Relaxed structures: P21/c MoO2(10-1) on P21/m ZrSe3(001)

3 cells of MoO2(10-1) on 4 of ZrSe3(001), with [101] along [100]; the film is strained by +3.1% and −2.7% in the plane and −0.9% along its normal. The learned potential PET-MAD placed the film on the substrate, for up to three pairs of terminations. DFT then relaxed up to 6 Å on each side of the interface, with the rest of the substrate held and the rest of the film rigid, and the same atoms of each slab alone.

The interface (30 Mo, 60 O, 72 Se and 24 Zr atoms), relaxed in r2SCAN+rVV10:
186
Lattice="0 5.4177 0 -15.044 0 0 0 0 53.76" pbc="T T F"
Se -14.111 2.155 6.734
Se -10.35 2.155 6.734
Se -6.589 2.155 6.734
Se -2.828 2.155 6.734
Se -14.102 5.232 6.709
Se -10.341 5.232 6.709
Se -6.58 5.232 6.709
Se -2.819 5.232 6.709
Zr -12.226 0.978 8.355
Zr -8.465 0.978 8.355
Zr -4.704 0.978 8.355
Zr -0.943 0.978 8.355
Se -12.223 3.69 9.342
Se -8.462 3.69 9.342
Se -4.701 3.69 9.342
Se -0.94 3.69 9.342
Se -14.105 0.977 10.337
Se -10.344 0.977 10.337
Se -6.583 0.977 10.337
Se -2.822 0.977 10.337
Zr -14.104 3.688 11.323
Zr -10.343 3.688 11.323
Zr -6.582 3.688 11.323
Zr -2.821 3.688 11.323
Se -12.223 2.49 12.928
Se -8.462 2.49 12.928
Se -4.701 2.49 12.928
Se -0.94 2.49 12.928
Se -12.223 4.844 12.985
Se -8.462 4.844 12.985
Se -4.701 4.844 12.985
Se -0.94 4.844 12.985
Se -14.104 1.056 16.164
Se -10.343 1.056 16.164
Se -6.582 1.056 16.164
Se -2.821 1.056 16.164
Se -14.104 3.41 16.222
Se -10.343 3.41 16.222
Se -6.582 3.41 16.222
Se -2.821 3.41 16.222
Zr -12.223 2.211 17.826
Zr -8.462 2.211 17.826
Zr -4.701 2.211 17.826
Zr -0.94 2.211 17.826
Se -12.223 4.924 18.799
Se -8.462 4.924 18.799
Se -4.701 4.924 18.799
Se -0.94 4.924 18.799
Se -14.104 2.209 19.815
Se -10.343 2.209 19.815
Se -6.582 2.209 19.815
Se -2.821 2.209 19.815
Zr -14.104 4.922 20.787
Zr -10.343 4.922 20.787
Zr -6.582 4.922 20.787
Zr -2.821 4.922 20.787
Se -12.223 0.66 22.449
Se -8.462 0.66 22.449
Se -4.701 0.66 22.449
Se -0.94 0.66 22.449
Se -12.223 3.724 22.392
Se -8.462 3.724 22.392
Se -4.701 3.724 22.392
Se -0.94 3.724 22.392
Se -14.104 2.29 25.628
Se -10.343 2.29 25.628
Se -6.582 2.29 25.628
Se -2.821 2.29 25.628
Se -14.104 4.644 25.686
Se -10.343 4.644 25.686
Se -6.582 4.644 25.686
Se -2.821 4.644 25.686
Zr -12.223 3.445 27.29
Zr -8.462 3.445 27.29
Zr -4.701 3.445 27.29
Zr -0.94 3.445 27.29
Se -0.949 0.739 28.243
Se -12.208 0.738 28.253
Se -8.455 0.739 28.284
Se -4.714 0.739 28.274
Se -14.103 3.446 29.265
Se -10.341 3.446 29.283
Se -6.582 3.446 29.291
Se -2.823 3.446 29.275
Zr -14.107 0.738 30.223
Zr -2.816 0.739 30.25
Zr -10.347 0.739 30.268
Zr -6.578 0.74 30.288
Se -0.929 1.923 31.83
Se -12.245 1.921 31.852
Se -8.472 1.916 31.92
Se -4.685 1.919 31.9
Se -12.241 4.99 31.878
Se -8.468 4.984 31.928
Se -4.685 4.988 31.918
Se -0.928 4.99 31.858
O -6.339 0.804 34.734
O -11.337 3.439 34.746
O -6.353 3.441 34.726
O -1.353 3.44 34.745
O -11.292 0.804 34.761
O -1.328 0.804 34.759
Mo -11.601 4.823 36.046
Mo -6.599 4.825 36.032
Mo -11.554 2.128 36.144
Mo -6.554 2.127 36.127
Mo -1.542 2.129 36.148
Mo -1.588 4.823 36.051
O -12.811 0.759 36.833
O -7.8 0.758 36.838
O -2.786 0.758 36.852
O -12.814 3.486 36.872
O -7.799 3.488 36.877
O -2.788 3.488 36.891
O -5.214 4.819 37.237
O -0.193 4.819 37.24
O -10.118 2.136 37.349
O -5.113 2.134 37.334
O -0.092 2.135 37.34
O -10.224 4.818 37.253
Mo -14.12 0.624 38.394
Mo -9.102 0.624 38.399
Mo -4.098 0.624 38.397
Mo -14.146 3.627 38.465
Mo -9.129 3.626 38.471
Mo -4.125 3.626 38.468
O -13.1 2.114 39.366
O -8.084 2.114 39.368
O -3.078 2.114 39.37
O -12.99 4.859 39.501
O -7.975 4.859 39.505
O -2.968 4.859 39.505
O -10.493 0.783 39.69
O -5.486 0.783 39.685
O -0.466 0.782 39.686
O -10.591 3.549 39.787
O -5.584 3.549 39.784
O -0.564 3.549 39.782
Mo -11.643 2.032 40.734
Mo -6.628 2.032 40.734
Mo -1.613 2.032 40.734
Mo -11.568 5.02 40.872
Mo -6.553 5.02 40.872
Mo -1.539 5.02 40.872
O -12.59 3.5 41.841
O -7.575 3.5 41.841
O -2.561 3.5 41.841
O -12.669 0.849 41.966
O -7.654 0.849 41.966
O -2.639 0.849 41.966
O -10.187 2.172 42.084
O -5.172 2.172 42.084
O -0.158 2.172 42.084
O -10.083 4.928 42.212
O -5.068 4.928 42.212
O -0.053 4.928 42.212
Mo -14.068 3.423 43.119
Mo -9.053 3.423 43.119
Mo -4.038 3.423 43.119
Mo -14.12 0.984 43.218
Mo -9.105 0.984 43.218
Mo -4.09 0.984 43.218
O -13.093 4.887 44.283
O -8.078 4.887 44.283
O -3.064 4.887 44.283
O -13.047 2.235 44.393
O -8.032 2.235 44.393
O -3.018 2.235 44.393
O -10.446 3.569 44.603
O -5.432 3.569 44.603
O -0.417 3.569 44.603
O -10.516 0.88 44.689
O -5.501 0.88 44.689
O -0.486 0.88 44.689
Mo -11.666 4.866 45.488
Mo -6.651 4.866 45.488
Mo -1.637 4.866 45.488
Mo -11.626 2.312 45.576
Mo -6.611 2.312 45.576
Mo -1.596 2.312 45.576
O -11.992 0.848 46.757
O -6.977 0.848 46.757
O -1.962 0.848 46.757
O -11.688 3.625 46.943
O -6.673 3.625 46.943
O -1.658 3.625 46.943

The strained slab of P21/c MoO2(10-1) alone (30 Mo and 60 O atoms), relaxed in r2SCAN+rVV10:
90
Lattice="0 5.4177 0 -15.044 0 0 0 0 25.6" pbc="T T F"
O -11.384 3.454 6.74
O -6.37 3.454 6.74
O -1.355 3.454 6.74
O -11.338 0.816 6.757
O -6.324 0.816 6.757
O -1.309 0.816 6.757
Mo -11.614 4.836 8.044
Mo -6.599 4.836 8.044
Mo -1.584 4.836 8.044
Mo -11.568 2.141 8.142
Mo -6.554 2.141 8.141
Mo -1.539 2.141 8.141
O -12.813 0.771 8.841
O -7.799 0.771 8.841
O -2.784 0.771 8.841
O -12.813 3.5 8.887
O -7.798 3.5 8.887
O -2.784 3.5 8.887
O -10.223 4.832 9.237
O -5.208 4.832 9.237
O -0.193 4.832 9.237
O -10.122 2.148 9.339
O -5.108 2.148 9.339
O -0.093 2.148 9.339
Mo -14.122 0.637 10.392
Mo -9.108 0.637 10.392
Mo -4.093 0.637 10.392
Mo -14.15 3.64 10.464
Mo -9.135 3.64 10.464
Mo -4.12 3.64 10.464
O -13.107 2.127 11.366
O -8.092 2.127 11.366
O -3.078 2.127 11.366
O -12.998 4.872 11.504
O -7.983 4.872 11.504
O -2.969 4.872 11.504
O -10.506 0.796 11.675
O -5.491 0.796 11.675
O -0.476 0.796 11.675
O -10.601 3.562 11.776
O -5.586 3.562 11.776
O -0.572 3.562 11.776
Mo -11.646 2.046 12.729
Mo -6.631 2.046 12.729
Mo -1.617 2.046 12.729
Mo -11.572 5.034 12.867
Mo -6.557 5.034 12.867
Mo -1.542 5.034 12.867
O -12.594 3.514 13.836
O -7.579 3.514 13.836
O -2.564 3.514 13.836
O -12.672 0.863 13.961
O -7.658 0.863 13.961
O -2.643 0.863 13.961
O -10.191 2.186 14.079
O -5.176 2.186 14.079
O -0.161 2.186 14.079
O -10.086 4.942 14.207
O -5.072 4.942 14.207
O -0.057 4.942 14.207
Mo -14.071 3.437 15.114
Mo -9.057 3.437 15.114
Mo -4.042 3.437 15.114
Mo -14.123 0.998 15.213
Mo -9.109 0.998 15.213
Mo -4.094 0.998 15.213
O -13.097 4.901 16.278
O -8.082 4.901 16.278
O -3.067 4.901 16.278
O -13.051 2.249 16.388
O -8.036 2.249 16.388
O -3.021 2.249 16.388
O -10.45 3.583 16.598
O -5.435 3.583 16.598
O -0.421 3.583 16.598
O -10.519 0.894 16.684
O -5.505 0.894 16.684
O -0.49 0.894 16.684
Mo -11.67 4.88 17.483
Mo -6.655 4.88 17.483
Mo -1.64 4.88 17.483
Mo -11.629 2.326 17.571
Mo -6.615 2.326 17.571
Mo -1.6 2.326 17.571
O -11.995 0.862 18.752
O -6.981 0.862 18.752
O -1.966 0.862 18.752
O -11.692 3.639 18.938
O -6.677 3.639 18.938
O -1.662 3.639 18.938
